Relaxed structures from a DFT study of O at the asymmetric 52.2° grain boundary (3 -4 0)/(2 -11 10) (Σ75) in fcc Cu

They can include metastable forms and reference structures, such as a clean host or a free molecule. Learned potentials proposed many of the starting structures, and made any amorphous part.

A form of the boundary (Cu249O8), relaxed in r2SCAN:
257
Lattice="9.1162 0 0.0041 2.1037 10.5187 -0.0021 2.1299 -0.0354 30.7831" pbc="T T T"
Cu 0 0 0
Cu 1.404 7.017 0.016
Cu 6.663 0.492 0.386
Cu 7.369 3.997 0.376
Cu 8.072 7.501 0.389
Cu 4.203 0.982 0.687
Cu 4.903 4.494 0.698
Cu 5.608 7.989 0.72
Cu 2.446 4.983 1.041
Cu 1.754 1.464 1.057
Cu 3.151 8.486 1.081
Cu 8.409 1.96 1.427
Cu 9.12 5.475 1.46
Cu 9.817 8.98 1.451
Cu 5.961 2.465 1.767
Cu 6.666 5.964 1.793
Cu 7.363 9.451 1.803
Cu 3.505 2.953 2.114
Cu 4.193 6.454 2.124
Cu 4.897 9.949 2.124
Cu 1.039 3.426 2.46
Cu 1.745 6.949 2.522
Cu 2.455 10.451 2.503
Cu 7.005 0.416 2.907
Cu 7.732 3.941 2.881
Cu 8.421 7.426 2.915
Cu 4.546 0.912 3.137
Cu 5.265 4.436 3.181
Cu 5.939 7.903 3.217
Cu 2.775 4.908 3.515
Cu 2.127 1.418 3.57
Cu 3.495 8.411 3.61
Cu 8.749 1.881 3.94
Cu 9.46 5.395 4.003
Cu 10.156 8.923 3.96
Cu 6.331 2.422 4.236
Cu 7.022 5.88 4.312
Cu 7.691 9.366 4.317
Cu 3.892 2.952 4.633
Cu 4.471 6.327 4.639
Cu 5.241 9.903 4.63
Cu 1.356 3.34 4.891
Cu 2.051 6.863 5.046
Cu 2.838 10.447 4.977
Cu 7.373 0.409 5.429
Cu 8.06 3.803 5.448
Cu 8.712 7.386 5.427
Cu 4.915 0.868 5.494
Cu 6.183 7.75 5.643
Cu 5.631 4.422 5.695
Cu 2.888 4.779 6.002
Cu 2.638 1.442 6.097
Cu 3.834 8.293 6.091
Cu 10.522 8.844 6.378
Cu 6.451 2.362 6.694
Cu 9.68 5.189 6.66
Cu 9.831 2.594 7.04
Cu 7.159 5.883 7.002
Cu 7.602 9.351 7.056
Cu 4.51 5.964 7.19
O 5.849 8.658 7.335
O 9.328 10.102 7.327
Cu 1.148 0.025 7.368
Cu 4.255 3.29 7.38
O 8.832 6.968 7.376
Cu 4.647 0.994 7.822
O 2.807 8.608 7.781
Cu 2.197 6.703 7.905
Cu 7.925 3.761 7.991
Cu 8.187 1.196 8.131
Cu 2.243 4.3 8.363
Cu 2.521 1.799 8.59
Cu 5.842 4.788 8.845
Cu 5.683 7.33 8.76
Cu 5.21 9.872 8.759
Cu 6.158 2.352 9.138
Cu 8.907 7.787 9.163
Cu 8.554 10.308 9.213
Cu 9.325 5.321 9.31
Cu 9.605 2.808 9.529
Cu 3.749 5.848 9.701
Cu 3.356 8.369 9.656
Cu 0.883 0.346 9.752
Cu 4.018 3.336 9.932
Cu 4.39 0.868 10.22
Cu 7.23 6.31 10.315
Cu 6.902 8.855 10.283
Cu 7.568 3.865 10.486
Cu 7.893 1.338 10.629
Cu 10.743 6.855 10.659
Cu 10.342 9.346 10.663
Cu 1.95 4.364 10.875
Cu 2.287 1.885 11.109
Cu 5.106 7.374 11.204
Cu 4.754 9.874 11.191
Cu 5.436 4.872 11.36
Cu 5.799 2.404 11.591
Cu 8.65 7.871 11.687
Cu 8.267 10.403 11.679
Cu 8.993 5.392 11.849
Cu 9.31 2.89 12.04
Cu 9.645 0.382 12.168
Cu 2.996 8.391 12.158
Cu 3.343 5.899 12.277
Cu 3.694 3.413 12.477
Cu 4.043 0.908 12.657
Cu 6.511 8.908 12.722
Cu 6.863 6.414 12.8
Cu 7.214 3.936 12.975
Cu 7.551 1.432 13.118
Cu 10.015 9.428 13.181
Cu 10.38 6.928 13.255
Cu 10.72 4.433 13.426
Cu 1.944 1.932 13.595
Cu 4.745 7.432 13.728
Cu 4.398 9.937 13.666
Cu 5.099 4.949 13.885
Cu 5.442 2.457 14.072
Cu 8.275 7.951 14.211
Cu 7.911 10.463 14.151
Cu 8.624 5.461 14.376
Cu 8.963 2.969 14.541
Cu 9.31 0.462 14.635
Cu 11.769 8.468 14.689
Cu 2.997 5.969 14.827
Cu 3.344 3.475 14.997
Cu 3.698 0.969 15.122
Cu 6.157 8.974 15.188
Cu 6.51 6.481 15.307
Cu 6.853 3.994 15.475
Cu 7.207 1.501 15.594
Cu 9.666 9.505 15.66
Cu 10.02 6.999 15.785
Cu 10.367 4.506 15.955
Cu 1.595 2.007 16.094
Cu 4.054 10.013 16.147
Cu 4.4 7.506 16.242
Cu 4.74 5.013 16.406
Cu 5.453 0.011 16.631
Cu 5.089 2.523 16.571
Cu 7.921 8.017 16.71
Cu 8.265 5.525 16.897
Cu 8.966 0.537 17.116
Cu 8.618 3.042 17.054
Cu 11.42 8.542 17.187
Cu 2.644 6.042 17.356
Cu 2.983 3.546 17.527
Cu 3.349 1.047 17.601
Cu 5.813 9.042 17.664
Cu 6.15 6.539 17.807
Cu 6.5 4.06 17.983
Cu 6.852 1.566 18.06
Cu 9.321 9.567 18.126
Cu 9.669 7.061 18.305
Cu 10.021 4.575 18.505
Cu 10.368 2.083 18.624
Cu 3.719 10.092 18.614
Cu 4.054 7.584 18.742
Cu 4.371 5.082 18.934
Cu 5.097 0.072 19.104
Cu 4.713 2.604 19.095
Cu 7.565 8.071 19.191
Cu 7.928 5.602 19.422
Cu 8.609 0.601 19.591
Cu 8.258 3.1 19.578
Cu 11.077 8.59 19.673
Cu 11.414 6.11 19.907
Cu 3.022 1.128 20.119
Cu 2.62 3.619 20.123
Cu 5.471 9.136 20.153
Cu 5.796 6.609 20.296
Cu 6.461 1.619 20.499
Cu 6.133 4.165 20.467
Cu 8.974 9.606 20.562
Cu 9.346 7.138 20.85
Cu 12.481 10.129 21.03
Cu 10.008 2.105 21.126
Cu 9.615 4.627 21.081
Cu 3.759 7.666 21.253
Cu 4.039 5.154 21.472
Cu 4.81 0.166 21.569
Cu 4.456 2.687 21.619
Cu 7.206 8.122 21.644
Cu 7.522 5.687 21.937
Cu 8.153 0.602 22.023
Cu 7.681 3.144 22.022
Cu 10.843 8.675 22.192
Cu 11.121 6.174 22.419
Cu 5.177 9.278 22.651
Cu 5.439 6.713 22.791
Cu 11.167 3.772 22.877
O 10.556 1.866 23.002
Cu 8.717 9.481 22.96
O 7.514 1.817 23.448
O 4.531 3.507 23.406
Cu 9.109 7.184 23.402
Cu 12.216 10.45 23.414
O 4.036 0.372 23.455
Cu 8.854 4.511 23.592
Cu 5.761 1.124 23.726
Cu 3.533 7.88 23.742
Cu 6.204 4.591 23.78
Cu 3.683 5.286 24.122
Cu 6.912 8.113 24.089
Cu 2.842 1.63 24.404
Cu 9.529 2.181 24.691
Cu 10.726 9.032 24.686
Cu 10.476 5.696 24.78
Cu 7.181 2.724 25.139
Cu 7.733 6.053 25.087
Cu 5.304 6.671 25.334
Cu 8.448 9.607 25.288
Cu 4.652 3.089 25.355
Cu 5.991 10.065 25.354
Cu 11.313 3.612 25.736
Cu 10.526 0.028 25.805
Cu 12.008 7.134 25.891
Cu 8.892 4.147 26.144
Cu 9.472 7.522 26.149
Cu 8.123 0.572 26.152
Cu 5.673 1.108 26.465
Cu 6.342 4.594 26.47
Cu 7.033 8.052 26.546
Cu 3.208 1.552 26.822
Cu 3.904 5.08 26.779
Cu 4.615 8.593 26.842
Cu 9.869 2.063 27.172
Cu 11.237 9.056 27.212
Cu 10.588 5.566 27.267
Cu 7.425 2.571 27.565
Cu 8.099 6.038 27.601
Cu 8.817 9.562 27.645
Cu 4.943 3.048 27.867
Cu 5.632 6.533 27.901
Cu 6.359 10.058 27.875
Cu 10.909 0.023 28.28
Cu 11.618 3.525 28.26
Cu 12.324 7.049 28.322
Cu 8.467 0.526 28.658
Cu 9.171 4.02 28.658
Cu 9.859 7.522 28.668
Cu 6 1.023 28.979
Cu 6.698 4.51 28.989
Cu 7.403 8.009 29.015
Cu 3.547 1.494 29.331
Cu 4.244 4.999 29.322
Cu 4.955 8.515 29.355
Cu 10.212 1.989 29.701
Cu 10.918 5.491 29.741
Cu 11.61 9.01 29.725
Cu 7.756 2.485 30.062
Cu 8.461 5.98 30.084
Cu 9.161 9.492 30.095
Cu 5.291 2.973 30.393
Cu 5.994 6.477 30.406
Cu 6.701 9.982 30.396
Cu 2.844 3.457 30.762

A form of the boundary (Cu249O8), relaxed in r2SCAN:
257
Lattice="9.1162 0 0.0022 2.1037 10.5187 -0.0022 2.1143 0.042 30.7693" pbc="T T T"
Cu 0 0 0
Cu 1.404 7.018 0.023
Cu 6.663 0.491 0.387
Cu 7.37 3.996 0.374
Cu 8.072 7.501 0.384
Cu 4.204 0.982 0.688
Cu 4.903 4.495 0.702
Cu 5.607 7.988 0.716
Cu 2.447 4.983 1.044
Cu 1.753 1.465 1.056
Cu 3.15 8.487 1.084
Cu 8.409 1.959 1.425
Cu 9.123 5.474 1.455
Cu 9.817 8.98 1.454
Cu 5.961 2.468 1.77
Cu 6.666 5.964 1.789
Cu 7.363 9.452 1.8
Cu 3.508 2.953 2.12
Cu 4.192 6.455 2.125
Cu 4.896 9.947 2.12
Cu 1.04 3.425 2.453
Cu 1.748 6.95 2.532
Cu 2.453 10.453 2.505
Cu 7.004 0.418 2.909
Cu 7.732 3.943 2.878
Cu 8.423 7.424 2.907
Cu 4.546 0.913 3.139
Cu 5.266 4.44 3.19
Cu 5.939 7.903 3.209
Cu 2.776 4.908 3.515
Cu 2.129 1.412 3.568
Cu 3.491 8.41 3.616
Cu 8.745 1.886 3.941
Cu 9.464 5.394 3.999
Cu 10.155 8.921 3.966
Cu 6.326 2.428 4.238
Cu 7.019 5.884 4.306
Cu 7.69 9.361 4.31
Cu 3.902 2.954 4.647
Cu 4.462 6.331 4.64
Cu 5.238 9.903 4.624
Cu 1.361 3.331 4.876
Cu 2.831 10.445 4.98
Cu 2.045 6.866 5.082
Cu 7.368 0.412 5.423
Cu 8.056 3.818 5.441
Cu 8.723 7.347 5.409
Cu 4.912 0.855 5.495
Cu 6.164 7.758 5.627
Cu 5.645 4.452 5.724
Cu 2.888 4.776 5.994
Cu 2.629 1.444 6.094
Cu 3.826 8.319 6.107
Cu 10.485 8.85 6.399
Cu 9.689 5.178 6.637
Cu 6.445 2.372 6.687
Cu 9.818 2.594 7.026
Cu 7.203 5.936 7.026
Cu 7.568 9.357 7.072
Cu 4.475 5.992 7.192
O 8.463 7.449 7.349
O 5.751 8.687 7.307
O 9.314 10.179 7.317
Cu 1.123 0.037 7.374
Cu 4.254 3.312 7.388
Cu 4.639 1.009 7.814
O 2.771 8.615 7.793
Cu 2.128 6.731 7.914
Cu 7.919 3.798 7.971
Cu 8.176 1.231 8.141
Cu 2.231 4.33 8.351
Cu 2.51 1.83 8.58
Cu 5.832 4.828 8.828
Cu 5.642 7.372 8.756
Cu 5.196 9.905 8.756
Cu 6.143 2.393 9.129
Cu 8.93 7.822 9.178
Cu 8.543 10.352 9.213
Cu 9.318 5.367 9.267
Cu 9.594 2.844 9.519
Cu 3.734 5.881 9.698
Cu 3.34 8.404 9.659
Cu 0.872 0.382 9.751
Cu 4.003 3.373 9.926
Cu 4.377 0.905 10.212
Cu 7.22 6.35 10.296
Cu 6.89 8.893 10.276
Cu 7.56 3.907 10.469
Cu 7.88 1.38 10.627
Cu 10.729 6.889 10.658
Cu 10.332 9.387 10.667
Cu 1.936 4.402 10.867
Cu 2.276 1.924 11.101
Cu 5.095 7.411 11.2
Cu 4.743 9.912 11.188
Cu 5.428 4.91 11.348
Cu 5.788 2.443 11.581
Cu 8.638 7.908 11.687
Cu 8.254 10.441 11.674
Cu 8.98 5.431 11.835
Cu 9.299 2.932 12.028
Cu 9.634 0.421 12.165
Cu 2.986 8.429 12.158
Cu 3.333 5.937 12.27
Cu 3.685 3.452 12.47
Cu 4.031 0.948 12.649
Cu 6.501 8.946 12.716
Cu 6.852 6.453 12.789
Cu 7.204 3.974 12.964
Cu 7.54 1.472 13.111
Cu 10.003 9.466 13.179
Cu 10.369 6.965 13.252
Cu 10.708 4.472 13.417
Cu 1.932 1.973 13.586
Cu 4.735 7.471 13.725
Cu 4.388 9.976 13.661
Cu 5.09 4.988 13.877
Cu 5.433 2.496 14.064
Cu 7.899 10.503 14.145
Cu 8.263 7.989 14.207
Cu 8.611 5.501 14.367
Cu 8.952 3.009 14.531
Cu 9.299 0.501 14.63
Cu 11.757 8.506 14.684
Cu 2.987 6.007 14.822
Cu 3.333 3.516 14.988
Cu 3.687 1.009 15.114
Cu 6.146 9.014 15.182
Cu 6.499 6.519 15.302
Cu 6.843 4.033 15.467
Cu 7.196 1.539 15.586
Cu 9.655 9.544 15.655
Cu 10.008 7.037 15.781
Cu 10.354 4.546 15.947
Cu 1.585 2.046 16.085
Cu 4.043 10.051 16.139
Cu 4.389 7.544 16.237
Cu 4.731 5.052 16.402
Cu 5.442 0.05 16.624
Cu 5.079 2.564 16.561
Cu 7.909 8.057 16.705
Cu 8.252 5.565 16.892
Cu 8.606 3.082 17.044
Cu 8.954 0.577 17.108
Cu 11.409 8.58 17.182
Cu 2.633 6.081 17.352
Cu 2.973 3.588 17.517
Cu 3.339 1.087 17.589
Cu 5.801 9.081 17.658
Cu 6.138 6.579 17.805
Cu 6.489 4.1 17.98
Cu 6.841 1.607 18.053
Cu 9.31 9.605 18.12
Cu 9.656 7.1 18.299
Cu 10.009 4.616 18.499
Cu 10.355 2.124 18.611
Cu 3.707 10.132 18.604
Cu 4.043 7.621 18.741
Cu 4.361 5.122 18.934
Cu 5.087 0.112 19.095
Cu 4.704 2.645 19.082
Cu 7.554 8.11 19.188
Cu 7.913 5.643 19.421
Cu 8.599 0.641 19.581
Cu 8.246 3.141 19.568
Cu 11.065 8.629 19.668
Cu 11.406 6.151 19.901
Cu 3.01 1.165 20.102
Cu 2.613 3.663 20.11
Cu 5.461 9.173 20.142
Cu 5.781 6.646 20.3
Cu 6.451 1.66 20.493
Cu 6.121 4.203 20.472
Cu 8.965 9.648 20.556
Cu 9.338 7.18 20.843
Cu 12.469 10.171 21.018
Cu 10.001 2.149 21.11
Cu 9.608 4.672 21.071
Cu 3.748 7.709 21.25
Cu 4.024 5.186 21.502
Cu 4.798 0.2 21.556
Cu 4.412 2.731 21.591
Cu 7.199 8.16 21.64
Cu 7.51 5.724 21.94
Cu 8.146 0.648 22.013
Cu 7.7 3.181 22.013
Cu 10.831 8.722 22.189
Cu 11.11 6.223 22.418
Cu 5.165 9.322 22.628
Cu 5.422 6.755 22.798
Cu 11.214 3.822 22.855
O 10.57 1.938 22.976
Cu 8.703 9.544 22.955
O 4.878 3.104 23.42
Cu 9.088 7.241 23.381
Cu 12.219 10.515 23.395
O 4.027 0.374 23.452
O 7.59 1.866 23.462
Cu 8.867 4.561 23.577
Cu 5.774 1.196 23.697
Cu 6.139 4.617 23.743
Cu 3.524 7.959 23.743
Cu 3.652 5.375 24.131
Cu 6.897 8.181 24.082
Cu 2.856 1.703 24.369
Cu 9.516 2.234 24.662
Cu 10.713 9.109 24.675
Cu 10.453 5.777 24.775
Cu 7.697 6.101 25.044
Cu 7.177 2.795 25.142
Cu 5.285 6.735 25.328
Cu 8.429 9.698 25.274
Cu 5.974 10.14 25.346
Cu 4.618 3.205 25.359
Cu 11.297 3.686 25.687
Cu 10.511 0.108 25.789
Cu 11.981 7.222 25.893
Cu 8.103 0.65 26.145
Cu 8.88 4.221 26.129
Cu 9.44 7.599 26.122
Cu 5.651 1.192 26.459
Cu 6.323 4.669 26.462
Cu 7.016 8.125 26.531
Cu 3.187 1.631 26.803
Cu 3.877 5.159 26.77
Cu 4.597 8.667 26.828
Cu 9.851 2.142 27.153
Cu 11.213 9.141 27.201
Cu 10.565 5.645 27.253
Cu 7.403 2.649 27.56
Cu 8.075 6.113 27.579
Cu 8.795 9.639 27.63
Cu 4.919 3.129 27.862
Cu 5.609 6.61 27.891
Cu 6.337 10.135 27.86
Cu 11.593 3.603 28.237
Cu 10.888 0.1 28.264
Cu 12.302 7.128 28.316
Cu 8.445 0.606 28.649
Cu 9.149 4.098 28.644
Cu 9.834 7.6 28.648
Cu 5.979 1.101 28.969
Cu 6.676 4.589 28.98
Cu 7.38 8.085 28.999
Cu 3.524 1.573 29.315
Cu 4.219 5.079 29.313
Cu 4.933 8.593 29.344
Cu 10.191 2.066 29.685
Cu 10.895 5.57 29.725
Cu 11.588 9.088 29.712
Cu 7.734 2.565 30.053
Cu 8.438 6.058 30.067
Cu 9.138 9.57 30.08
Cu 5.27 3.052 30.384
Cu 5.972 6.556 30.394
Cu 6.678 10.061 30.382
Cu 2.821 3.535 30.744

A form of the boundary (Cu249O8), relaxed in r2SCAN:
257
Lattice="9.1162 0 0.0077 2.1037 10.5187 -0.0017 2.2116 -0.2045 30.7815" pbc="T T T"
Cu 0 0 0
Cu 1.409 7.022 0.008
Cu 6.664 0.488 0.38
Cu 7.365 3.992 0.369
Cu 8.076 7.509 0.385
Cu 4.2 0.977 0.694
Cu 4.902 4.488 0.698
Cu 5.612 8 0.72
Cu 2.446 4.98 1.042
Cu 1.749 1.462 1.068
Cu 3.156 8.492 1.08
Cu 8.408 1.952 1.437
Cu 9.12 5.478 1.449
Cu 9.821 8.985 1.447
Cu 5.96 2.452 1.767
Cu 6.666 5.968 1.782
Cu 7.366 9.459 1.803
Cu 3.503 2.944 2.116
Cu 4.2 6.457 2.12
Cu 4.896 9.955 2.139
Cu 1.041 3.425 2.469
Cu 1.75 6.953 2.507
Cu 2.456 10.45 2.516
Cu 7.01 0.41 2.913
Cu 7.727 3.936 2.859
Cu 8.421 7.438 2.906
Cu 4.546 0.907 3.155
Cu 5.267 4.423 3.17
Cu 5.944 7.914 3.213
Cu 2.785 4.91 3.507
Cu 2.123 1.424 3.592
Cu 3.497 8.411 3.613
Cu 8.761 1.891 3.958
Cu 9.458 5.405 3.969
Cu 10.158 8.915 3.964
Cu 6.332 2.407 4.234
Cu 7.018 5.881 4.283
Cu 7.695 9.374 4.332
Cu 3.887 2.943 4.632
Cu 4.488 6.318 4.621
Cu 5.244 9.898 4.652
Cu 1.387 3.397 4.921
Cu 2.053 6.846 5.021
Cu 2.839 10.429 5.004
Cu 8.047 3.863 5.394
Cu 8.714 7.372 5.418
Cu 7.391 0.388 5.454
Cu 4.915 0.882 5.522
Cu 6.198 7.721 5.636
Cu 5.638 4.393 5.671
Cu 2.948 4.803 6.003
Cu 2.611 1.45 6.117
Cu 3.843 8.236 6.087
Cu 10.532 8.798 6.391
Cu 9.358 2.04 6.478
Cu 9.726 5.183 6.621
Cu 6.534 2.339 6.702
Cu 7.203 5.815 6.98
Cu 7.579 9.306 7.061
Cu 4.585 5.926 7.198
Cu 4.275 3.225 7.327
O 5.832 8.596 7.333
O 8.833 6.929 7.36
O 9.308 10.011 7.352
Cu 3.299 10.424 7.393
Cu 4.684 0.963 7.85
O 2.817 8.5 7.787
Cu 8.077 3.664 7.936
Cu 2.242 6.609 7.918
Cu 8.205 1.043 8.242
Cu 2.251 4.201 8.319
Cu 2.521 1.727 8.554
Cu 5.925 4.693 8.808
Cu 5.75 7.261 8.771
Cu 5.267 9.809 8.781
Cu 6.229 2.28 9.145
Cu 8.94 7.701 9.159
Cu 8.554 10.211 9.238
Cu 9.376 5.242 9.3
Cu 9.65 2.705 9.492
Cu 3.809 5.749 9.682
Cu 3.411 8.281 9.653
Cu 0.94 0.253 9.77
Cu 4.06 3.243 9.883
Cu 4.434 0.793 10.238
Cu 7.279 6.222 10.32
Cu 6.938 8.763 10.31
Cu 7.637 3.783 10.463
Cu 7.94 1.251 10.665
Cu 10.795 6.771 10.653
Cu 10.384 9.264 10.656
Cu 1.997 4.273 10.844
Cu 2.333 1.801 11.094
Cu 5.147 7.279 11.208
Cu 4.803 9.784 11.206
Cu 5.486 4.776 11.333
Cu 5.849 2.322 11.588
Cu 8.703 7.784 11.688
Cu 8.308 10.316 11.694
Cu 9.048 5.309 11.844
Cu 9.363 2.807 12.03
Cu 9.697 0.295 12.178
Cu 3.04 8.304 12.157
Cu 3.388 5.807 12.265
Cu 3.742 3.327 12.454
Cu 4.087 0.824 12.663
Cu 6.557 8.818 12.735
Cu 6.91 6.325 12.799
Cu 7.266 3.852 12.962
Cu 7.599 1.35 13.127
Cu 10.063 9.342 13.18
Cu 10.43 6.842 13.257
Cu 10.77 4.347 13.415
Cu 1.993 1.849 13.587
Cu 4.787 7.342 13.729
Cu 4.445 9.849 13.672
Cu 5.145 4.861 13.872
Cu 5.489 2.374 14.067
Cu 8.324 7.863 14.213
Cu 7.957 10.379 14.155
Cu 8.672 5.376 14.377
Cu 9.014 2.887 14.536
Cu 9.359 0.378 14.636
Cu 11.813 8.381 14.69
Cu 3.042 5.881 14.826
Cu 3.391 3.391 14.987
Cu 3.744 0.884 15.123
Cu 6.203 8.885 15.189
Cu 6.556 6.393 15.31
Cu 6.902 3.911 15.47
Cu 7.255 1.419 15.591
Cu 9.714 9.42 15.656
Cu 10.067 6.914 15.792
Cu 10.415 4.423 15.954
Cu 1.644 1.923 16.089
Cu 4.099 9.926 16.143
Cu 4.443 7.417 16.244
Cu 4.785 4.928 16.403
Cu 5.5 -0.074 16.625
Cu 5.133 2.441 16.566
Cu 7.969 7.93 16.712
Cu 8.312 5.443 16.907
Cu 9.012 0.455 17.107
Cu 8.67 2.962 17.051
Cu 11.465 8.455 17.192
Cu 2.688 5.957 17.365
Cu 3.028 3.462 17.523
Cu 3.395 0.962 17.6
Cu 5.859 8.954 17.653
Cu 6.192 6.452 17.817
Cu 6.9 1.486 18.045
Cu 6.548 3.979 17.981
Cu 9.371 9.48 18.117
Cu 9.716 6.977 18.325
Cu 10.07 4.497 18.515
Cu 10.418 2 18.622
Cu 3.761 10.009 18.602
Cu 4.094 7.497 18.75
Cu 4.41 4.995 18.935
Cu 5.15 -0.012 19.085
Cu 4.755 2.52 19.092
Cu 7.609 7.982 19.191
Cu 7.972 5.528 19.447
Cu 8.655 0.52 19.574
Cu 8.311 3.025 19.571
Cu 11.125 8.503 19.686
Cu 11.461 6.031 19.936
Cu 3.073 1.04 20.124
Cu 2.663 3.533 20.126
Cu 5.518 9.053 20.114
Cu 5.82 6.521 20.316
Cu 6.52 1.541 20.47
Cu 6.179 4.082 20.46
Cu 9.024 9.511 20.542
Cu 9.397 7.061 20.897
Cu 12.518 10.051 21.009
Cu 10.047 2.023 21.127
Cu 9.649 4.555 21.097
Cu 3.808 7.599 21.288
Cu 4.903 0.093 21.541
Cu 4.082 5.062 21.48
Cu 4.518 2.603 21.62
Cu 7.229 8.024 21.634
Cu 8.19 0.495 21.998
Cu 7.707 3.043 22.009
Cu 7.533 5.611 21.972
Cu 10.937 8.578 22.225
Cu 11.207 6.103 22.461
Cu 5.253 9.261 22.538
Cu 5.381 6.64 22.843
Cu 11.216 3.695 22.862
Cu 8.774 9.341 22.93
O 10.641 1.804 22.993
Cu 10.159 -0.12 23.387
O 4.149 0.293 23.427
O 7.626 1.708 23.446
O 4.624 3.375 23.419
Cu 9.183 7.079 23.452
Cu 8.873 4.378 23.581
Cu 5.879 0.998 23.718
Cu 6.255 4.489 23.799
Cu 6.924 7.965 24.078
Cu 3.732 5.121 24.158
Cu 4.1 8.264 24.302
Cu 2.926 1.506 24.389
Cu 9.615 2.068 24.692
Cu 10.847 8.854 24.663
Cu 10.51 5.501 24.777
Cu 7.26 2.583 25.143
Cu 7.819 5.911 25.108
Cu 8.542 9.422 25.257
Cu 6.067 9.916 25.326
Cu 4.744 2.932 25.362
Cu 5.41 6.441 25.385
Cu 10.618 -0.125 25.776
Cu 11.405 3.458 25.758
Cu 12.07 6.907 25.859
Cu 8.214 0.406 26.127
Cu 9.571 7.361 26.147
Cu 8.97 3.986 26.159
Cu 5.763 0.93 26.448
Cu 6.439 4.423 26.497
Cu 7.125 7.897 26.546
Cu 3.299 1.389 26.816
Cu 4 4.899 26.811
Cu 4.697 8.413 26.822
Cu 9.96 1.893 27.166
Cu 11.334 8.88 27.187
Cu 10.673 5.394 27.273
Cu 7.514 2.39 27.566
Cu 8.191 5.881 27.609
Cu 8.911 9.397 27.625
Cu 5.037 2.866 27.873
Cu 5.731 6.368 27.921
Cu 6.447 9.894 27.866
Cu 11.002 -0.146 28.264
Cu 11.708 3.351 28.272
Cu 12.417 6.879 28.31
Cu 8.562 0.349 28.64
Cu 9.257 3.847 28.659
Cu 9.955 7.36 28.664
Cu 6.091 0.845 28.976
Cu 6.792 4.336 28.998
Cu 7.498 7.852 29.013
Cu 3.637 1.32 29.333
Cu 4.338 4.826 29.331
Cu 5.05 8.352 29.342
Cu 10.302 1.812 29.699
Cu 11.011 5.324 29.738
Cu 11.708 8.842 29.711
Cu 7.846 2.304 30.06
Cu 8.555 5.816 30.082
Cu 9.258 9.327 30.086
Cu 5.382 2.795 30.395
Cu 6.093 6.312 30.411
Cu 6.794 9.816 30.399
Cu 2.933 3.282 30.763
